Relaxed point defects in Zr5Lu2O13 (I-4m2)

Each is one defect in a periodic cell, named by the atoms that it adds and removes. Nearby atoms may have rearranged, and its site needn't be the most stable one. Unless it was free, the lattice is the bulk crystal's, which may come from another functional.

F in place of one O atom (FLu18O116Zr45, charge -1, atomic moments summing to 0.8 μB), relaxed in r2SCAN+rVV10:
180
Lattice="10.8562 0 0 0 10.8562 0 5.4281 5.4281 18.1727" pbc="T T T"
Zr 3.62 3.622 0.007
Zr 3.621 7.236 0.018
Zr 7.24 7.237 0.001
Zr 10.855 7.237 0.002
Zr 3.62 10.851 0.007
O 3.616 1.809 1.036
O 7.249 1.809 1.033
O 7.232 5.43 1.04
O 10.859 5.428 1.041
O 7.231 9.045 1.039
O 10.86 9.046 1.041
O 10.849 1.809 1.052
O 3.622 5.425 1.058
O 3.622 9.048 1.058
O 5.433 3.616 1.539
O 9.047 3.624 1.527
O 9.048 10.85 1.526
O 1.805 10.856 1.55
O 5.432 10.858 1.54
O 1.805 3.618 1.55
O 1.811 7.237 1.557
O 5.426 7.237 1.553
O 9.048 7.237 1.567
Zr 1.808 1.809 2.597
Zr 5.428 1.808 2.584
Zr 9.049 1.809 2.579
Zr 1.797 5.426 2.601
Zr 5.435 5.422 2.588
Zr 9.053 5.419 2.595
Zr 1.797 9.048 2.601
Zr 5.435 9.051 2.588
Zr 9.053 9.055 2.595
O 3.619 1.808 3.605
O 7.241 1.808 3.619
O 3.619 5.426 3.632
O 7.244 5.413 3.634
O 10.85 5.437 3.64
O 3.619 9.048 3.632
O 10.85 9.037 3.64
O 7.245 9.06 3.635
O 10.855 1.809 3.666
O 1.802 3.62 4.127
O 5.43 3.622 4.11
O 9.056 3.613 4.081
O 1.802 7.237 4.145
O 5.442 7.237 4.137
O 1.802 10.855 4.126
O 5.431 10.851 4.11
O 9.056 10.862 4.081
O 9.041 7.237 4.181
Zr 7.256 3.638 5.155
Zr 10.838 3.598 5.196
Zr 3.627 3.657 5.152
Zr 3.622 7.24 5.173
Zr 7.24 7.238 5.221
Zr 10.844 7.238 5.223
Zr 3.627 10.822 5.151
Zr 7.256 10.839 5.156
Zr 10.838 10.879 5.196
O 3.624 5.447 6.214
O 7.246 5.427 6.229
O 10.851 5.406 6.234
O 3.625 9.031 6.214
O 7.246 9.048 6.229
O 10.851 9.07 6.234
O 3.637 12.667 6.158
O 7.203 12.667 6.204
O 10.87 12.666 6.317
O 9.019 3.602 6.592
O 9.017 10.874 6.592
O 5.412 3.636 6.676
O 12.696 3.64 6.674
O 5.437 7.239 6.706
O 12.653 7.239 6.699
O 5.413 10.842 6.676
O 12.698 10.837 6.673
O 9.069 7.237 6.813
Lu 5.406 12.667 7.63
Lu 12.814 12.666 7.571
Lu 5.437 5.431 7.673
Lu 9.06 5.353 7.705
Lu 12.675 5.437 7.669
Lu 5.438 9.048 7.673
Lu 12.676 9.041 7.668
Lu 9.06 9.12 7.704
Lu 8.882 12.666 7.656
O 3.621 5.427 9.082
O 7.195 5.461 9.093
O 10.935 5.482 9.105
O 3.621 9.043 9.082
O 7.196 9.012 9.093
O 10.935 8.993 9.105
O 3.642 12.664 9.064
O 7.068 12.666 9.079
F 11.392 12.665 9.253
Lu 3.625 3.61 10.503
Lu 7.309 3.613 10.481
Lu 10.786 3.707 10.547
Lu 3.618 7.234 10.5
Lu 7.234 7.236 10.507
Lu 10.87 7.236 10.522
Lu 10.787 10.763 10.547
Lu 3.625 10.86 10.503
Lu 7.309 10.863 10.482
O 5.456 3.612 11.434
O 5.456 10.858 11.431
O 12.655 3.624 11.455
O 5.418 7.236 11.473
O 9.049 7.235 11.474
O 12.681 7.235 11.494
O 12.655 10.849 11.457
O 9.036 3.655 11.631
O 9.037 10.819 11.63
O 3.626 5.414 11.945
O 3.625 9.058 11.944
O 3.618 12.664 11.943
O 7.269 12.664 11.947
O 10.825 12.665 11.92
O 7.237 5.444 11.962
O 10.855 5.437 11.971
O 7.238 9.03 11.962
O 10.855 9.036 11.971
Zr 5.436 5.426 12.979
Zr 9.03 5.416 13.026
Zr 12.68 5.423 12.995
Zr 5.436 9.051 12.978
Zr 9.03 9.06 13.026
Zr 12.68 9.053 12.995
Zr 5.449 12.667 12.958
Zr 9.051 12.666 13.03
Zr 12.642 12.665 12.957
O 5.427 7.238 14.04
O 12.672 7.238 14.046
O 5.431 10.86 14.02
O 12.665 10.866 14.031
O 5.431 14.473 14.021
O 12.665 14.466 14.03
O 9.045 7.238 14.062
O 9.049 10.857 14.123
O 9.049 14.476 14.123
O 7.237 5.426 14.55
O 14.468 5.425 14.536
O 7.237 9.05 14.55
O 14.468 9.052 14.536
O 7.231 12.667 14.548
O 10.862 12.666 14.537
O 14.48 12.666 14.537
O 10.867 5.427 14.553
O 10.867 9.049 14.553
Zr 7.242 7.239 15.586
Zr 10.856 7.239 15.58
Zr 14.475 7.238 15.574
Zr 7.248 10.86 15.594
Zr 10.85 10.857 15.592
Zr 14.476 10.865 15.566
Zr 7.248 14.473 15.594
Zr 10.85 14.477 15.592
Zr 14.476 14.468 15.566
O 5.432 7.238 16.629
O 9.049 7.238 16.631
O 12.664 7.238 16.624
O 5.425 10.856 16.62
O 12.673 10.855 16.621
O 5.425 14.476 16.62
O 12.673 14.477 16.621
O 9.047 10.863 16.662
O 9.047 14.47 16.662
O 7.238 5.427 17.136
O 10.856 5.422 17.134
O 14.478 5.438 17.122
O 7.238 9.048 17.136
O 14.478 9.038 17.122
O 10.856 9.054 17.134
O 7.236 12.666 17.142
O 10.86 12.666 17.137
O 14.477 12.666 17.139
Zr 12.672 5.427 18.164
Zr 16.281 5.429 18.168
Zr 12.672 9.048 18.164
Zr 16.281 9.045 18.168

F in place of one O atom (FLu18O116Zr45, atomic moments summing to 0.4 μB), loosely relaxed in r2SCAN+rVV10:
180
Lattice="10.8562 0 0 0 10.8562 0 5.4281 5.4281 18.1727" pbc="T T T"
Zr 3.618 0 -0.001
Zr 10.856 0.002 0.005
Zr 0.001 7.239 -0.001
Zr 7.235 7.242 0.002
Zr 7.238 10.852 0.007
O 3.615 1.81 1.036
O 7.239 1.812 1.037
O 3.618 5.431 1.036
O 7.236 5.429 1.039
O 10.86 5.429 1.039
O 3.627 9.045 1.036
O 10.851 9.047 1.041
O 10.859 1.81 1.051
O 7.236 9.045 1.052
O 1.81 3.619 1.516
O 5.424 3.62 1.538
O 9.051 3.62 1.546
O 5.429 7.238 1.538
O 9.05 7.238 1.547
O 5.429 10.857 1.542
O 9.047 10.857 1.548
O 1.808 7.244 1.551
O 1.81 10.85 1.56
Zr 1.809 1.818 2.583
Zr 5.429 1.811 2.578
Zr 9.049 1.81 2.591
Zr 1.805 5.422 2.575
Zr 5.429 5.428 2.577
Zr 9.052 5.429 2.586
Zr 1.805 9.045 2.599
Zr 5.423 9.047 2.582
Zr 9.06 9.047 2.593
O 3.62 1.811 3.624
O 7.236 1.801 3.615
O 3.617 5.423 3.627
O 7.239 5.43 3.625
O 10.858 5.432 3.631
O 10.862 9.047 3.638
O 3.616 9.058 3.633
O 7.239 9.058 3.632
O 10.859 1.811 3.655
O 1.806 3.619 4.057
O 5.434 3.626 4.111
O 9.044 3.619 4.125
O 1.813 7.236 4.15
O 5.422 7.242 4.124
O 9.052 7.241 4.133
O 5.42 10.852 4.119
O 9.059 10.86 4.129
O 1.808 10.866 4.161
Zr 3.609 3.647 5.134
Zr 7.237 10.832 5.142
Zr 7.231 3.649 5.156
Zr 10.87 3.618 5.163
Zr 3.618 7.234 5.192
Zr 7.236 7.247 5.167
Zr 10.864 7.231 5.195
Zr 3.624 10.847 5.175
Zr 10.865 10.878 5.209
O 3.631 5.43 6.22
O 7.229 5.447 6.207
O 10.845 5.414 6.229
O 3.599 9.048 6.226
O 7.236 9.047 6.219
O 10.87 9.051 6.23
O 3.623 12.678 6.215
O 7.229 12.661 6.187
O 10.85 12.691 6.284
O 12.691 3.639 6.542
O 5.441 3.622 6.689
O 9.016 3.636 6.688
O 5.425 7.249 6.695
O 9.046 7.247 6.691
O 9.042 10.845 6.673
O 5.425 10.853 6.678
O 12.659 7.205 6.75
O 12.652 10.884 6.764
Lu 5.435 12.664 7.646
Lu 8.923 12.666 7.584
Lu 12.783 12.761 7.634
Lu 5.427 5.431 7.66
Lu 9.033 5.442 7.66
Lu 12.657 5.35 7.697
Lu 9.048 9.047 7.658
Lu 12.669 9.04 7.674
Lu 5.426 9.055 7.662
O 7.234 5.438 9.081
O 3.663 5.475 9.084
O 10.782 5.517 9.095
O 3.628 9.043 9.09
O 7.241 9.049 9.085
O 10.842 9.047 9.099
F 10.635 12.472 9.094
O 3.703 12.594 9.074
O 7.231 12.652 9.071
Lu 3.537 3.611 10.473
Lu 7.22 3.62 10.497
Lu 10.943 3.735 10.532
Lu 3.615 7.233 10.512
Lu 7.234 7.232 10.511
Lu 10.848 7.247 10.526
Lu 3.626 10.842 10.509
Lu 7.227 10.854 10.512
Lu 10.847 10.738 10.585
O 5.389 3.615 11.424
O 9.066 3.613 11.412
O 5.429 7.233 11.478
O 9.035 7.237 11.49
O 12.661 7.256 11.48
O 12.674 10.831 11.479
O 5.428 10.857 11.481
O 9.025 10.85 11.497
O 12.676 3.642 11.625
O 7.231 5.41 11.945
O 3.598 12.657 11.941
O 7.235 12.679 11.94
O 10.87 12.661 11.889
O 3.609 5.441 11.952
O 10.862 5.434 11.953
O 3.628 9.041 11.963
O 7.227 9.044 11.951
O 10.843 9.044 11.982
Zr 5.415 5.425 12.978
Zr 9.032 5.428 12.994
Zr 12.683 5.415 13.037
Zr 5.427 9.043 13.004
Zr 9.014 9.042 13.026
Zr 12.685 9.039 13.013
Zr 5.414 12.671 12.975
Zr 9.059 12.67 12.965
Zr 12.655 12.677 13.005
O 5.429 7.23 14.047
O 9.04 7.228 14.05
O 5.429 10.859 14.038
O 9.047 10.866 14.042
O 12.662 10.854 14.044
O 5.424 14.477 14.023
O 9.053 14.473 14.013
O 12.67 7.242 14.057
O 12.663 14.469 14.112
O 7.247 5.423 14.537
O 10.858 5.428 14.545
O 14.467 5.425 14.543
O 7.247 9.046 14.538
O 14.474 9.047 14.545
O 7.237 12.669 14.533
O 10.853 12.666 14.517
O 14.478 12.667 14.538
O 10.847 9.044 14.554
Zr 7.238 7.23 15.587
Zr 10.857 7.237 15.589
Zr 14.474 7.237 15.593
Zr 7.238 10.867 15.579
Zr 10.856 10.856 15.578
Zr 14.475 10.861 15.584
Zr 7.236 14.47 15.572
Zr 10.864 14.474 15.587
Zr 14.468 14.469 15.595
O 5.428 7.238 16.633
O 9.047 7.238 16.627
O 12.666 7.233 16.63
O 5.427 10.858 16.624
O 9.047 10.856 16.622
O 12.666 10.859 16.623
O 5.434 14.473 16.62
O 9.041 14.474 16.613
O 12.665 14.476 16.654
O 7.235 5.435 17.135
O 10.855 5.423 17.133
O 14.478 5.427 17.134
O 7.235 9.046 17.117
O 10.858 9.048 17.132
O 14.475 9.044 17.13
O 7.237 12.66 17.13
O 10.856 12.669 17.121
O 14.475 12.669 17.131
Zr 5.432 9.045 18.167
Zr 9.043 9.048 18.162
Zr 12.666 9.048 18.17
Zr 9.048 12.666 18.166

F in place of one O atom (FLu36O233Zr90, charge +1), loosely relaxed in r2SCAN+rVV10:
360
Lattice="10.8562 -10.8562 0 -7.2375 -14.4749 0 -1.8094 -1.8094 -18.1727" pbc="T T T"
O 1.81 -25.331 -17.126
O -1.813 -21.702 -17.137
O 1.81 -21.718 -17.124
O -5.424 -18.102 -17.138
O -1.809 -18.09 -17.133
O 1.81 -18.093 -17.134
O 5.427 -18.093 -17.132
O -5.467 -14.476 -17.133
O -1.811 -14.474 -17.136
O 1.815 -14.471 -17.136
O 5.423 -14.481 -17.139
O -1.816 -10.857 -17.135
O 1.81 -10.854 -17.136
O 5.466 -10.853 -17.135
O -5.423 -10.847 -17.136
O -1.811 -7.235 -17.136
O 1.808 -7.238 -17.134
O -1.811 -3.612 -17.127
O -0.015 -23.51 -16.638
O 3.634 -23.512 -16.638
O -3.619 -19.902 -16.627
O 0.006 -19.904 -16.626
O 3.615 -19.905 -16.625
O -7.223 -16.295 -16.639
O -3.627 -16.281 -16.637
O 0.002 -16.281 -16.632
O 3.618 -16.282 -16.628
O 7.24 -16.28 -16.627
O -3.629 -12.671 -16.637
O 0 -12.664 -16.634
O 3.628 -12.658 -16.639
O 7.221 -12.673 -16.64
O -3.619 -9.047 -16.628
O -0.003 -9.047 -16.632
O 3.626 -9.047 -16.638
O -0.007 -5.425 -16.627
Zr -7.1 -14.476 -15.658
Zr 7.098 -10.855 -15.658
Zr 0.006 -21.704 -15.594
Zr 3.609 -21.706 -15.595
Zr -3.622 -18.09 -15.589
Zr 0.002 -18.087 -15.59
Zr 3.621 -18.088 -15.591
Zr -3.571 -14.475 -15.6
Zr 0.017 -14.472 -15.594
Zr 3.628 -14.467 -15.591
Zr 7.246 -14.479 -15.596
Zr -3.629 -10.862 -15.59
Zr -0.018 -10.856 -15.594
Zr 3.57 -10.853 -15.601
Zr -3.622 -7.241 -15.592
Zr -0.003 -7.241 -15.59
Zr 3.621 -7.239 -15.589
Zr -0.007 -3.626 -15.595
F 1.808 -25.328 -14.644
O -1.806 -18.097 -14.55
O -5.38 -14.476 -14.56
O 5.378 -10.852 -14.561
O 1.806 -7.231 -14.55
O -1.793 -21.736 -14.548
O 1.809 -21.735 -14.524
O -5.446 -18.066 -14.548
O 1.815 -18.091 -14.542
O 5.428 -18.092 -14.544
O -1.797 -14.476 -14.545
O 1.815 -14.475 -14.549
O 5.45 -14.437 -14.549
O -5.451 -10.891 -14.547
O -1.815 -10.854 -14.549
O 1.795 -10.853 -14.547
O -1.816 -7.238 -14.542
O -1.809 -3.593 -14.526
O 0.027 -23.606 -14.054
O 3.588 -23.612 -14.054
O -3.619 -19.901 -14.051
O -7.266 -16.194 -14.055
O 0 -12.664 -14.05
O 3.614 -12.668 -14.051
O 7.267 -12.571 -14.055
O -0.004 -9.042 -14.05
O 3.612 -9.037 -14.05
O 0.005 -19.906 -14.046
O 3.615 -19.908 -14.046
O -3.613 -16.292 -14.05
O 0.004 -16.286 -14.049
O 3.63 -16.267 -14.05
O 7.241 -16.275 -14.047
O -3.614 -12.66 -14.05
O -3.63 -9.061 -14.05
O -0.006 -5.423 -14.048
Zr 1.808 -23.434 -12.954
Zr -1.808 -19.893 -13
Zr 1.81 -19.867 -12.999
Zr 5.423 -19.901 -12.994
Zr -5.433 -16.287 -13.013
Zr -1.806 -16.282 -13.001
Zr 1.814 -16.27 -13.004
Zr 5.433 -16.285 -12.995
Zr -5.434 -12.662 -13.013
Zr -1.808 -12.665 -13.001
Zr 1.807 -12.664 -13.001
Zr 5.433 -12.667 -13.014
Zr 9.047 -12.75 -12.955
Zr -1.815 -9.059 -13.005
Zr 1.805 -9.046 -13.002
Zr 5.431 -9.04 -13.013
Zr -1.811 -5.462 -12.999
Zr 1.806 -5.434 -13
O 1.81 -25.33 -12.057
O -1.8 -21.71 -11.963
O -5.435 -18.093 -11.964
O -1.814 -18.086 -11.958
O 1.813 -18.079 -11.951
O 5.429 -18.093 -11.957
O -5.458 -14.474 -11.971
O -1.816 -14.473 -11.957
O 1.814 -14.468 -11.956
O 5.44 -14.469 -11.962
O -5.438 -10.86 -11.96
O -1.811 -10.861 -11.956
O 1.819 -10.856 -11.959
O 5.459 -10.854 -11.971
O -1.811 -7.25 -11.952
O 1.816 -7.242 -11.958
O 1.809 -21.671 -11.93
O -1.808 -3.658 -11.932
O 0.028 -23.497 -11.472
O 3.589 -23.499 -11.473
O -3.618 -19.901 -11.483
O -0.009 -19.888 -11.474
O 3.626 -19.893 -11.47
O -7.265 -16.306 -11.474
O -3.64 -16.279 -11.488
O 0 -16.278 -11.481
O 3.629 -16.279 -11.481
O 7.232 -16.294 -11.471
O -3.638 -12.669 -11.488
O 0.001 -12.665 -11.481
O 3.641 -12.66 -11.49
O 7.268 -12.685 -11.472
O -3.626 -9.052 -11.48
O 0.003 -9.052 -11.483
O 3.641 -9.049 -11.489
O 0.01 -5.441 -11.475
Lu -0.008 -21.694 -10.496
Lu 3.628 -21.698 -10.493
Lu -3.619 -18.089 -10.521
Lu -0.001 -18.081 -10.505
Lu 3.622 -18.084 -10.504
Lu -7.249 -14.474 -10.545
Lu -3.629 -14.474 -10.517
Lu -0.003 -14.472 -10.51
Lu 3.621 -14.468 -10.518
Lu 7.229 -14.489 -10.494
Lu -3.616 -10.861 -10.516
Lu 0.008 -10.858 -10.512
Lu 3.632 -10.855 -10.519
Lu 7.253 -10.854 -10.544
Lu -3.62 -7.247 -10.503
Lu 0.004 -7.249 -10.506
Lu 3.623 -7.239 -10.521
Lu 0.01 -3.635 -10.497
O 1.812 -25.331 -9.115
O 1.81 -21.704 -9.085
O -1.813 -18.092 -9.094
O 1.81 -18.092 -9.089
O 5.429 -18.096 -9.086
O -5.448 -14.476 -9.105
O -1.819 -14.476 -9.096
O 1.812 -14.475 -9.095
O 5.424 -14.479 -9.09
O -5.422 -10.855 -9.088
O -1.807 -10.861 -9.094
O 1.823 -10.859 -9.097
O 5.45 -10.857 -9.106
O -1.807 -7.244 -9.089
O 1.816 -7.243 -9.094
O 5.425 -7.234 -9.092
O -1.807 -3.629 -9.086
O 1.816 -3.624 -9.092
Lu 1.811 -23.524 -7.672
Lu -1.81 -19.902 -7.665
Lu 1.811 -19.901 -7.66
Lu 5.43 -19.905 -7.657
Lu -5.429 -16.285 -7.67
Lu -1.81 -16.284 -7.666
Lu 1.813 -16.283 -7.664
Lu 5.429 -16.288 -7.658
Lu -5.429 -12.671 -7.668
Lu -1.809 -12.669 -7.666
Lu 1.814 -12.667 -7.667
Lu 5.433 -12.664 -7.669
Lu 9.049 -12.667 -7.673
Lu -1.808 -9.054 -7.663
Lu 1.814 -9.052 -7.667
Lu 5.432 -9.05 -7.67
Lu -1.807 -5.435 -7.661
Lu 1.813 -5.434 -7.665
O 3.618 -23.521 -6.704
O -0.001 -19.902 -6.703
O 3.62 -19.904 -6.697
O -3.621 -16.283 -6.705
O 0.001 -16.284 -6.706
O 3.62 -16.286 -6.697
O 7.24 -16.287 -6.7
O -3.62 -12.669 -6.705
O 0.002 -12.668 -6.708
O 3.624 -12.666 -6.705
O 7.242 -12.669 -6.707
O 0.003 -9.051 -6.705
O 3.624 -9.051 -6.706
O -3.617 -9.049 -6.698
O 7.241 -9.047 -6.707
O 0.004 -5.432 -6.702
O 3.62 -5.429 -6.7
O 0 -1.813 -6.705
O 1.81 -21.713 -6.223
O -1.81 -18.092 -6.225
O 1.81 -18.093 -6.22
O 5.429 -18.096 -6.219
O -5.43 -14.477 -6.227
O -1.809 -14.476 -6.225
O 1.812 -14.474 -6.224
O 5.43 -14.475 -6.224
O -5.428 -10.86 -6.223
O -1.809 -10.861 -6.224
O 1.812 -10.859 -6.226
O 5.431 -10.857 -6.229
O 9.048 -10.858 -6.232
O -1.807 -7.242 -6.221
O 1.812 -7.242 -6.225
O 5.43 -7.239 -6.227
O -1.808 -3.62 -6.224
O 1.81 -3.62 -6.226
Zr 0 -21.711 -5.181
Zr 3.618 -21.713 -5.179
Zr -3.619 -18.093 -5.181
Zr -0.001 -18.093 -5.18
Zr 3.619 -18.093 -5.176
Zr -7.238 -14.474 -5.182
Zr -3.619 -14.476 -5.182
Zr 0.002 -14.475 -5.182
Zr 3.62 -14.475 -5.18
Zr 7.239 -14.476 -5.18
Zr -3.618 -10.856 -5.179
Zr 0.002 -10.857 -5.182
Zr 3.62 -10.856 -5.182
Zr 7.239 -10.857 -5.183
Zr -3.616 -7.238 -5.176
Zr 0.003 -7.238 -5.18
Zr 3.622 -7.237 -5.181
Zr 0.001 -3.62 -5.182
O 3.618 -23.523 -4.133
O 0 -19.902 -4.133
O 3.619 -19.904 -4.128
O -3.618 -16.285 -4.134
O 0 -16.284 -4.134
O 3.62 -16.284 -4.13
O 7.238 -16.284 -4.131
O -3.62 -12.667 -4.133
O 0.002 -12.666 -4.136
O 3.62 -12.666 -4.134
O 7.237 -12.666 -4.135
O -3.619 -9.048 -4.13
O 0 -9.048 -4.134
O 3.62 -9.047 -4.136
O 7.239 -9.047 -4.136
O 0 -5.428 -4.133
O 3.621 -5.428 -4.133
O 0 -1.809 -4.134
O 1.809 -21.712 -3.633
O -1.808 -18.093 -3.634
O 1.811 -18.093 -3.63
O 5.428 -18.094 -3.629
O -5.428 -14.475 -3.635
O -1.809 -14.474 -3.635
O 1.81 -14.475 -3.632
O 5.429 -14.476 -3.632
O -5.429 -10.857 -3.632
O -1.809 -10.857 -3.634
O 1.811 -10.856 -3.634
O 5.429 -10.856 -3.637
O 9.046 -10.856 -3.637
O -1.809 -7.237 -3.631
O 1.81 -7.237 -3.633
O 5.429 -7.238 -3.636
O -1.809 -3.618 -3.632
O 1.81 -3.619 -3.633
Zr 1.806 -23.522 -2.596
Zr -1.814 -19.903 -2.6
Zr 1.812 -19.903 -2.595
Zr 5.424 -19.904 -2.594
Zr -5.431 -16.284 -2.597
Zr -1.805 -16.283 -2.6
Zr 1.813 -16.283 -2.594
Zr 5.427 -16.284 -2.594
Zr -5.425 -12.667 -2.594
Zr -1.807 -12.666 -2.597
Zr 1.809 -12.665 -2.597
Zr 5.423 -12.665 -2.6
Zr 9.049 -12.665 -2.598
Zr -1.806 -9.048 -2.598
Zr 1.809 -9.047 -2.596
Zr 5.425 -9.047 -2.598
Zr -1.81 -5.428 -2.595
Zr 1.807 -5.428 -2.595
O 0.001 -12.666 -1.55
O 3.617 -12.664 -1.55
O 7.236 -12.654 -1.55
O 3.618 -9.044 -1.551
O 7.232 -9.046 -1.55
O 3.618 -23.522 -1.549
O -0.001 -19.912 -1.549
O 3.618 -19.902 -1.543
O -3.618 -16.274 -1.55
O 0.001 -16.284 -1.55
O 3.62 -16.287 -1.547
O 7.237 -16.284 -1.548
O -3.614 -12.666 -1.548
O -3.619 -9.057 -1.547
O 0.001 -9.046 -1.55
O -0.002 -5.423 -1.549
O 3.617 -5.426 -1.55
O -0.001 -1.809 -1.548
O 1.812 -21.713 -1.046
O -1.81 -18.093 -1.046
O 1.808 -18.096 -1.039
O 5.43 -18.097 -1.04
O -5.432 -14.473 -1.047
O -1.807 -14.478 -1.047
O 1.812 -14.476 -1.043
O 5.429 -14.473 -1.044
O -5.432 -10.858 -1.045
O -1.808 -10.854 -1.047
O 1.809 -10.855 -1.045
O 5.425 -10.856 -1.049
O 9.049 -10.854 -1.048
O -1.811 -7.238 -1.044
O 1.806 -7.234 -1.044
O 5.425 -7.233 -1.048
O -1.812 -3.614 -1.042
O 1.81 -3.614 -1.041
Zr 3.618 -25.318 -0.008
Zr -0.002 -21.689 -0.023
Zr 3.618 -21.724 -0.006
Zr -0.003 -18.085 -0.008
Zr 3.618 -18.094 -0.006
Zr -3.618 -14.496 -0.022
Zr 0.003 -14.476 -0.012
Zr 3.62 -14.475 -0.007
Zr 7.234 -14.48 -0.009
Zr 0.001 -10.853 -0.012
Zr 3.617 -10.857 -0.013
Zr 7.236 -10.874 -0.023
Zr -3.619 -10.836 -0.021
Zr -3.616 -7.231 -0.009
Zr -0.003 -7.235 -0.007
Zr 3.615 -7.234 -0.013
Zr -0.001 -3.617 -0.009
Zr 3.621 -3.625 -0.009

F in place of one O atom (FLu18O116Zr45, charge +1), loosely relaxed in HSE06:
180
Lattice="10.8562 0 0 0 10.8562 0 5.4281 5.4281 18.1727" pbc="T T T"
O 3.582 1.81 1.045
O 7.278 1.81 1.044
O 10.864 1.81 1.046
O 3.628 5.436 1.037
O 7.233 5.433 1.038
O 10.86 5.424 1.049
O 3.627 9.041 1.039
O 7.233 9.042 1.039
O 10.858 9.052 1.05
O 1.829 3.63 1.532
O 5.428 3.611 1.532
O 9.037 3.629 1.531
O 1.827 10.846 1.534
O 9.033 10.848 1.534
O 5.428 10.866 1.534
O 1.804 7.238 1.551
O 5.43 7.238 1.552
O 9.057 7.237 1.551
Zr 1.939 1.81 2.498
Zr 8.917 1.811 2.499
Zr 5.428 1.811 2.562
Zr 1.804 5.434 2.572
Zr 5.427 5.424 2.578
Zr 9.052 5.432 2.574
Zr 1.805 9.04 2.572
Zr 9.052 9.041 2.572
Zr 5.427 9.052 2.578
F 10.854 1.815 3.524
O 3.653 1.811 3.61
O 7.205 1.814 3.609
O 3.602 5.41 3.618
O 7.253 5.412 3.617
O 10.857 5.419 3.648
O 3.602 9.068 3.62
O 7.254 9.066 3.619
O 10.857 9.059 3.649
O 1.781 3.549 4.108
O 5.428 3.636 4.115
O 9.074 3.554 4.107
O 1.806 7.239 4.124
O 5.427 7.238 4.119
O 9.052 7.238 4.124
O 5.428 10.843 4.116
O 1.78 10.933 4.11
O 9.075 10.93 4.109
Zr 3.614 3.625 5.151
Zr 7.241 3.624 5.151
Zr 10.855 3.699 5.207
Zr 3.619 7.238 5.168
Zr 7.238 7.238 5.168
Zr 10.856 7.237 5.161
Zr 10.855 10.777 5.208
Zr 3.613 10.853 5.152
Zr 7.241 10.852 5.153
O 10.855 12.666 6.102
O 3.619 5.423 6.196
O 7.24 5.424 6.195
O 10.856 5.457 6.231
O 10.856 9.018 6.231
O 3.62 9.053 6.196
O 7.239 9.052 6.195
O 3.601 12.667 6.185
O 7.257 12.667 6.183
O 5.432 3.614 6.667
O 9.07 3.639 6.68
O 12.643 3.639 6.68
O 5.431 7.238 6.679
O 9.028 7.237 6.689
O 12.686 7.237 6.689
O 9.07 10.836 6.682
O 12.644 10.836 6.682
O 5.432 10.863 6.669
Lu 5.429 5.423 7.635
Lu 5.429 9.052 7.636
Lu 5.429 12.667 7.636
Lu 9.053 12.666 7.613
Lu 12.659 12.666 7.613
Lu 9.033 5.436 7.667
Lu 12.68 5.437 7.668
Lu 9.034 9.037 7.668
Lu 12.68 9.038 7.668
O 3.627 5.428 9.088
O 7.23 5.428 9.087
O 10.857 5.433 9.092
O 3.626 9.045 9.088
O 7.231 9.045 9.088
O 10.857 9.04 9.092
O 3.611 12.666 9.073
O 7.246 12.667 9.072
O 10.856 12.666 9.059
Lu 3.619 3.615 10.54
Lu 7.237 3.615 10.54
Lu 10.857 3.618 10.535
Lu 3.623 7.237 10.547
Lu 7.233 7.237 10.547
Lu 10.857 7.236 10.547
Lu 3.619 10.859 10.54
Lu 7.237 10.859 10.54
Lu 10.857 10.856 10.535
O 5.427 3.614 11.499
O 9.048 3.62 11.493
O 12.665 3.619 11.495
O 5.428 7.236 11.511
O 9.044 7.236 11.498
O 12.668 7.237 11.5
O 5.427 10.859 11.5
O 9.048 10.853 11.493
O 12.665 10.853 11.495
O 3.62 5.426 11.977
O 7.236 5.426 11.976
O 10.857 5.427 11.976
O 3.62 9.048 11.976
O 7.236 9.048 11.976
O 10.857 9.046 11.976
O 3.617 12.665 11.975
O 7.239 12.665 11.974
O 10.857 12.665 11.968
Zr 5.428 5.431 13.018
Zr 9.047 5.428 13.014
Zr 12.665 5.429 13.015
Zr 5.428 9.046 13.017
Zr 9.047 9.048 13.014
Zr 12.666 9.048 13.015
Zr 5.428 12.667 13.014
Zr 9.049 12.667 13.012
Zr 12.663 12.667 13.013
O 5.429 7.238 14.063
O 9.048 7.238 14.057
O 12.668 7.238 14.057
O 5.43 10.858 14.06
O 9.052 10.859 14.054
O 12.663 10.859 14.056
O 5.43 14.476 14.06
O 9.051 14.475 14.055
O 12.663 14.475 14.056
O 7.241 5.428 14.556
O 10.858 5.43 14.554
O 14.476 5.428 14.557
O 7.241 9.049 14.556
O 10.858 9.046 14.554
O 14.475 9.049 14.556
O 7.24 12.667 14.556
O 10.858 12.667 14.551
O 14.477 12.667 14.557
Zr 7.243 7.239 15.59
Zr 10.858 7.238 15.587
Zr 14.475 7.239 15.589
Zr 7.236 10.859 15.588
Zr 10.858 10.856 15.58
Zr 14.481 10.859 15.587
Zr 7.236 14.475 15.588
Zr 10.859 14.478 15.581
Zr 14.482 14.475 15.589
O 5.431 7.237 16.635
O 9.052 7.237 16.635
O 12.664 7.237 16.635
O 9.049 10.848 16.632
O 12.668 10.848 16.633
O 5.43 10.864 16.635
O 5.431 14.47 16.635
O 9.049 14.486 16.633
O 12.668 14.487 16.634
O 7.237 5.428 17.134
O 10.858 5.423 17.132
O 14.481 5.428 17.135
O 7.237 9.048 17.133
O 14.48 9.047 17.133
O 10.858 9.052 17.13
O 7.244 12.668 17.143
O 10.858 12.668 17.133
O 14.472 12.668 17.144
Zr 9.047 9.073 18.147
Zr 12.668 9.072 18.145
Zr 9.048 16.259 18.147
Zr 12.67 16.26 18.146
Zr 5.432 5.435 18.165
Zr 5.43 9.041 18.165
Zr 5.43 12.667 18.167
Zr 9.056 12.667 18.166
Zr 12.66 12.667 18.168
